Relaxed structures: F-43m ZnS(110) on Ia-3 Tm2O3(110)

4 cells of ZnS(110) on 1 of Tm2O3(110), with [1-1-1] along [1-1-1]; the film is strained by −3.5% and −3.5% in the plane and +3.0% along its normal. The learned potential PET-MAD placed the film on the substrate, for up to three pairs of terminations. DFT then relaxed up to 6 Å on each side of the interface, with the rest of the substrate held and the rest of the film rigid, and the same atoms of each slab alone.

The interface (60 O, 40 S, 40 Tm and 40 Zn atoms), relaxed in r2SCAN+rVV10:
180
Lattice="8.9741 0 0 -2.9914 8.4608 0 0 0 50.4" pbc="T T F"
O 0.817 4.177 6.719
O 3.781 2.333 6.772
Tm 4.268 0.216 6.882
O 6.545 5.836 6.918
O 2.389 6.799 6.941
Tm 1.495 2.155 7.068
Tm 4.523 6.399 7.126
O 2.242 0.004 7.339
O 8.277 1.856 7.285
Tm -1.257 4.062 7.278
Tm 1.675 5.228 8.454
O 3.954 5.115 8.735
O 5.145 7.646 8.73
O 5.128 0.747 8.767
Tm -1.66 7.125 8.801
Tm 4.297 2.916 8.856
O 1.999 2.999 9.018
O 6.458 3.315 9.025
O -0.471 5.265 9.007
Tm 7.327 1.216 9.138
O -0.73 8.374 10.449
O 1.982 6.26 10.518
Tm 4.284 6.454 10.558
O -0.456 2.254 10.723
Tm -1.48 4.241 10.787
Tm 1.493 8.455 10.799
O 6.456 6.208 10.858
Tm 1.702 2.003 11.017
O 3.986 2.202 11.002
O 6.715 0.06 11.118
O 6.439 3.17 12.528
O 3.972 5.47 12.536
Tm -1.298 7.263 12.45
O -0.457 5.144 12.613
Tm 7.676 1.337 12.693
Tm 1.694 5.568 12.693
O 2.01 3.399 12.772
O 0.842 7.684 12.849
O 0.842 0.782 12.857
Tm 4.289 3.313 12.935
O 3.833 8.456 14.204
Tm 7.281 4.37 14.282
O -2.28 6.58 14.288
O 3.703 1.794 14.44
Tm 1.496 2.115 14.524
Tm 4.487 6.346 14.524
O -0.712 2.437 14.609
O 5.141 4.235 14.846
O 2.28 6.111 14.761
Tm 1.693 8.321 14.767
Tm 7.676 0.918 16.114
O 2.149 3.448 16.192
O -0.842 5.008 16.2
O 0.981 0.831 16.276
Tm 4.289 2.893 16.356
Tm -1.694 7.123 16.356
O 0.457 7.547 16.436
O 5.526 1.061 16.521
O 5.002 7.221 16.513
Tm 1.298 5.428 16.599
Tm 1.298 2.255 17.946
O 5.271 4.143 17.867
O 7.993 2.071 17.952
O 2.535 6.487 18.103
Tm 4.487 0 18.188
Tm -1.496 4.23 18.188
O 3.448 1.974 18.273
Tm 4.685 6.206 18.43
O -2.01 6.39 18.424
O 0.712 4.318 18.509
Tm 4.677 3.029 19.813
O 0.993 1.238 19.87
O 0.444 7.415 19.88
O 5.513 0.905 19.981
Tm 7.67 1.322 19.992
Tm 1.687 5.569 20.025
O 6.843 3.446 20.149
O 5.001 7.629 20.078
O 3.818 5.027 20.16
Tm -1.718 7.549 20.247
O 3.653 2.281 21.614
O 0.839 4.208 21.571
Tm 4.24 0.13 21.655
O 6.659 6.052 21.787
Tm 1.482 2.096 21.892
Tm 4.418 6.33 21.874
O 2.23 6.699 21.943
O 8.301 1.725 22.068
Tm -1.343 4.09 22.067
O -0.889 8.417 22.228
O 6.304 3.03 23.217
O 3.771 4.871 23.163
Tm 1.673 5.106 23.429
Tm -1.747 7.094 23.631
Tm 7.134 1.134 23.738
Tm 4.259 2.931 23.669
O 4.999 0.727 23.758
O 5.09 7.528 23.808
O 1.98 2.959 23.911
O -0.587 5.291 23.938
Zn 4.532 6.554 25.519
Zn 4.49 0.086 25.571
Zn -1.31 4.472 25.618
S 2.217 0.095 25.691
Zn 1.552 2.29 25.688
S 2.269 6.431 25.711
S -0.716 2.268 25.804
S 5.367 4.444 25.767
S 5.237 1.199 27.538
S 2.331 3.319 27.616
S -0.663 5.453 27.643
S 5.261 7.546 27.58
Zn 7.523 1.24 27.735
Zn 4.637 3.43 27.677
Zn 1.618 5.497 27.71
Zn -1.427 7.61 27.698
S 2.298 0.164 29.616
Zn 4.585 0.238 29.564
S -0.69 2.276 29.622
Zn 1.602 2.34 29.584
S 5.305 4.396 29.636
Zn -1.385 4.456 29.589
S 2.316 6.525 29.628
Zn 4.603 6.574 29.574
S 5.29 1.213 31.558
Zn 7.573 1.268 31.558
S 2.299 3.328 31.558
Zn 4.581 3.384 31.558
S -0.693 5.443 31.558
Zn 1.59 5.499 31.558
Zn -1.401 7.614 31.558
S 5.29 7.558 31.558
S 2.299 0.155 33.514
Zn 4.581 0.211 33.513
S -0.693 2.27 33.514
Zn 1.59 2.326 33.513
Zn -1.401 4.441 33.513
S 5.29 4.385 33.514
S 2.299 6.501 33.514
Zn 4.581 6.556 33.513
S 5.29 1.213 35.469
Zn 7.573 1.268 35.469
S 2.299 3.328 35.469
Zn 4.581 3.384 35.469
S -0.693 5.443 35.469
Zn 1.59 5.499 35.469
Zn -1.401 7.614 35.469
S 5.29 7.558 35.469
S 2.299 0.155 37.425
Zn 4.581 0.211 37.425
S -0.693 2.27 37.425
Zn 1.59 2.326 37.425
Zn -1.401 4.441 37.425
S 5.29 4.385 37.425
S 2.299 6.501 37.425
Zn 4.581 6.556 37.425
Zn 7.563 1.253 39.344
Zn 4.572 3.368 39.344
Zn 1.58 5.484 39.344
Zn -1.411 7.599 39.344
S 5.277 1.191 39.405
S 2.285 3.307 39.405
S -0.706 5.422 39.405
S 5.277 7.537 39.405
S 2.3 0.159 41.289
S -0.691 2.275 41.289
S 5.292 4.39 41.289
S 2.3 6.505 41.289
Zn 4.59 0.225 41.429
Zn 1.599 2.34 41.429
Zn -1.393 4.456 41.429
Zn 4.59 6.571 41.429
Zn 7.349 0.958 42.853
Zn 4.357 3.073 42.853
Zn 1.366 5.188 42.853
Zn -1.625 7.303 42.853
S 5.219 1.117 43.453
S 2.228 3.232 43.453
S -0.764 5.347 43.453
S 5.219 7.463 43.453

The strained slab of F-43m ZnS(110) alone (40 S and 40 Zn atoms), relaxed in r2SCAN+rVV10:
80
Lattice="8.9741 0 0 -2.9914 8.4608 0 0 0 32" pbc="T T F"
S 2.231 0.057 7.025
S -0.76 2.172 7.025
S 5.223 4.288 7.025
S 2.231 6.403 7.025
Zn 1.376 2.021 7.626
Zn 7.359 4.136 7.626
Zn 4.367 6.251 7.626
Zn 1.376 8.367 7.626
Zn 7.588 1.285 9.056
Zn 4.596 3.4 9.056
Zn 1.605 5.515 9.056
Zn -1.387 7.63 9.056
S 5.297 1.217 9.2
S 2.305 3.333 9.2
S -0.686 5.448 9.199
S 5.296 7.563 9.2
S 2.289 0.134 11.086
Zn 4.577 0.197 11.145
S -0.702 2.249 11.086
Zn 1.586 2.312 11.144
Zn -1.406 4.427 11.144
S 5.28 4.364 11.086
S 2.289 6.479 11.086
Zn 4.577 6.542 11.144
S 5.299 1.213 13.069
Zn 7.581 1.269 13.068
S 2.307 3.328 13.069
Zn 4.59 3.384 13.068
S -0.684 5.443 13.069
Zn 1.598 5.499 13.068
Zn -1.393 7.614 13.068
S 5.299 7.559 13.069
S 2.307 0.155 15.024
Zn 4.59 0.211 15.024
S -0.684 2.271 15.024
Zn 1.598 2.326 15.024
Zn -1.393 4.441 15.024
S 5.299 4.386 15.024
S 2.307 6.501 15.024
Zn 4.59 6.557 15.024
S 5.299 1.213 16.98
Zn 7.581 1.269 16.98
S 2.307 3.328 16.98
Zn 4.59 3.384 16.98
S -0.684 5.443 16.98
Zn 1.598 5.499 16.98
Zn -1.393 7.614 16.98
S 5.299 7.559 16.98
S 2.307 0.155 18.936
Zn 4.59 0.211 18.935
S -0.684 2.271 18.936
Zn 1.598 2.326 18.935
Zn -1.393 4.441 18.935
S 5.299 4.386 18.936
S 2.307 6.501 18.936
Zn 4.59 6.557 18.935
S 5.285 1.192 20.916
Zn 7.572 1.253 20.855
S 2.294 3.307 20.916
Zn 4.58 3.369 20.855
S -0.698 5.422 20.916
Zn 1.589 5.484 20.855
S 5.285 7.537 20.916
Zn -1.402 7.599 20.855
S 2.309 0.16 22.799
S -0.683 2.275 22.799
S 5.3 4.39 22.799
S 2.309 6.505 22.799
Zn 4.598 0.226 22.94
Zn 1.607 2.341 22.94
Zn -1.384 4.456 22.94
Zn 4.598 6.571 22.94
Zn 7.357 0.958 24.363
Zn 4.366 3.073 24.363
Zn 1.375 5.188 24.363
Zn -1.617 7.303 24.363
S 5.228 1.117 24.963
S 2.236 3.232 24.963
S -0.755 5.348 24.963
S 5.228 7.463 24.963

The interface (60 O, 40 S, 40 Tm and 40 Zn atoms), relaxed in r2SCAN+rVV10:
180
Lattice="8.9741 0 0 -2.9914 8.4608 0 0 0 50.4" pbc="T T F"
O 5.024 0.738 6.71
Tm 1.668 5.014 6.712
O 3.837 5.029 6.739
O 5.285 7.803 6.682
Tm 4.261 2.841 6.918
O -0.47 5.385 6.887
O 1.955 2.964 7.022
Tm -1.702 7.145 6.962
Tm 7.169 1.152 7.134
O 6.354 3.212 7.098
Tm 4.294 6.427 8.342
O -0.754 8.384 8.393
O 1.958 6.209 8.491
Tm -1.48 4.199 8.626
O -0.494 2.21 8.659
Tm 1.469 8.436 8.696
O 6.466 6.216 8.757
O 6.672 0.063 9.017
Tm 1.652 2.002 8.993
O 3.959 2.175 8.987
O 4.008 5.509 10.434
Tm -1.324 7.247 10.4
O 6.459 3.179 10.459
O -0.474 5.143 10.535
Tm 7.643 1.317 10.617
Tm 1.699 5.575 10.642
O 2.008 3.395 10.726
O 0.826 0.785 10.801
O 0.832 7.704 10.778
Tm 4.305 3.314 10.866
O 3.833 8.456 12.212
Tm 7.281 4.37 12.29
O -2.28 6.58 12.296
O 3.703 1.794 12.448
Tm 1.496 2.115 12.533
Tm 4.487 6.346 12.533
O -0.712 2.437 12.618
O 2.28 6.111 12.769
Tm 1.693 8.321 12.775
O 5.141 4.235 12.854
Tm 7.676 0.918 14.122
O 2.149 3.448 14.2
O -0.842 5.008 14.208
O 0.981 0.831 14.285
Tm 4.289 2.893 14.364
Tm -1.694 7.123 14.364
O 0.457 7.547 14.444
O 5.526 1.061 14.529
O 5.002 7.221 14.521
Tm 1.298 5.428 14.607
O 5.271 4.143 15.875
O 7.993 2.071 15.96
Tm 1.298 2.255 15.954
O 2.535 6.487 16.111
Tm 4.487 0 16.196
Tm -1.496 4.23 16.196
O 3.448 1.974 16.281
Tm 4.685 6.206 16.439
O -2.01 6.39 16.433
O 0.712 4.318 16.517
Tm 4.685 3.033 17.786
O 5.526 0.913 17.948
O 0.981 1.24 17.872
O 0.456 7.4 17.863
Tm 7.676 1.337 18.028
Tm 1.694 5.568 18.028
O 5.002 7.63 18.108
O 6.825 3.453 18.184
O 3.833 5.012 18.193
Tm -1.693 7.543 18.27
O 0.82 4.217 19.53
Tm 4.291 0.142 19.631
O 3.712 2.347 19.641
O 6.693 6.027 19.793
Tm 1.493 2.104 19.865
Tm 4.494 6.347 19.866
O 2.295 6.671 19.913
O 8.239 1.869 20.108
Tm -1.294 4.086 20.091
O -0.856 8.447 20.158
Tm 1.721 5.165 21.431
O 5.149 0.822 21.571
O 4.011 5.059 21.608
O 5.135 7.657 21.616
Tm 4.277 2.895 21.729
Tm -1.691 7.135 21.735
O 2.069 3.005 21.824
O 6.434 3.35 21.831
O -0.464 5.303 21.868
Tm 7.314 1.207 22.009
O 2.311 0.058 22.979
O 2.092 6.462 23.029
O -0.339 2.417 23.207
Tm 4.238 6.507 23.294
Tm -1.473 4.211 23.414
Tm 1.47 8.412 23.476
Tm 1.696 1.899 23.639
O 6.434 6.141 23.795
O 6.656 0.09 23.919
O 3.887 2.168 23.875
Zn -1.898 6.98 25.457
Zn 7.253 0.825 25.61
Zn 4.346 2.894 25.622
S 3.583 5.072 25.635
S 6.611 3.023 25.726
S 0.424 7.143 25.733
S 0.548 0.728 25.809
Zn 1.466 5.268 26.252
S 3.548 1.901 27.608
S 6.524 6.097 27.62
S 3.482 8.209 27.593
Zn 1.269 1.702 27.732
Zn 7.184 3.927 27.739
Zn 4.257 6.045 27.666
Zn 1.181 8.165 27.683
S 0.526 3.901 27.755
Zn 7.179 0.692 29.583
Zn 4.214 2.848 29.618
S 3.527 5.034 29.619
Zn -1.776 7.057 29.608
S 0.513 7.142 29.638
S 0.5 0.766 29.669
S 6.499 2.881 29.657
Zn 1.246 4.976 29.675
Zn 1.228 1.79 31.588
S 3.511 1.845 31.588
Zn 7.211 3.905 31.588
S 0.52 3.96 31.588
Zn 4.219 6.02 31.588
S 6.502 6.075 31.588
Zn 1.228 8.135 31.588
S 3.511 8.191 31.588
Zn 7.211 0.732 33.544
S 0.52 0.787 33.544
Zn 4.219 2.847 33.544
S 6.502 2.902 33.544
Zn 1.228 4.963 33.544
S 3.511 5.018 33.544
Zn -1.764 7.078 33.544
S 0.52 7.133 33.544
Zn 1.228 1.79 35.5
S 3.511 1.845 35.5
Zn 7.211 3.905 35.5
S 0.52 3.96 35.5
Zn 4.219 6.02 35.5
S 6.502 6.075 35.5
Zn 1.228 8.135 35.5
S 3.511 8.191 35.5
Zn 7.211 0.732 37.455
S 0.52 0.787 37.455
Zn 4.219 2.847 37.455
S 6.502 2.902 37.455
Zn 1.228 4.963 37.455
S 3.511 5.018 37.455
Zn -1.764 7.078 37.455
S 0.52 7.133 37.455
Zn 1.239 1.804 39.375
S 3.526 1.865 39.436
Zn 7.222 3.919 39.375
S 0.535 3.98 39.436
Zn 4.23 6.034 39.375
S 6.518 6.095 39.436
Zn 1.239 8.149 39.375
S 3.526 8.21 39.436
S 0.516 0.784 41.319
S 6.499 2.9 41.319
S 3.507 5.015 41.319
S 0.516 7.13 41.319
Zn 7.2 0.719 41.46
Zn 4.208 2.834 41.46
Zn 1.217 4.95 41.46
Zn -1.774 7.065 41.46
Zn 1.446 2.104 42.883
Zn 7.429 4.22 42.883
Zn 4.438 6.335 42.883
Zn 1.446 8.45 42.883
S 3.577 1.944 43.483
S 0.586 4.059 43.483
S 6.569 6.174 43.483
S 3.577 8.29 43.483
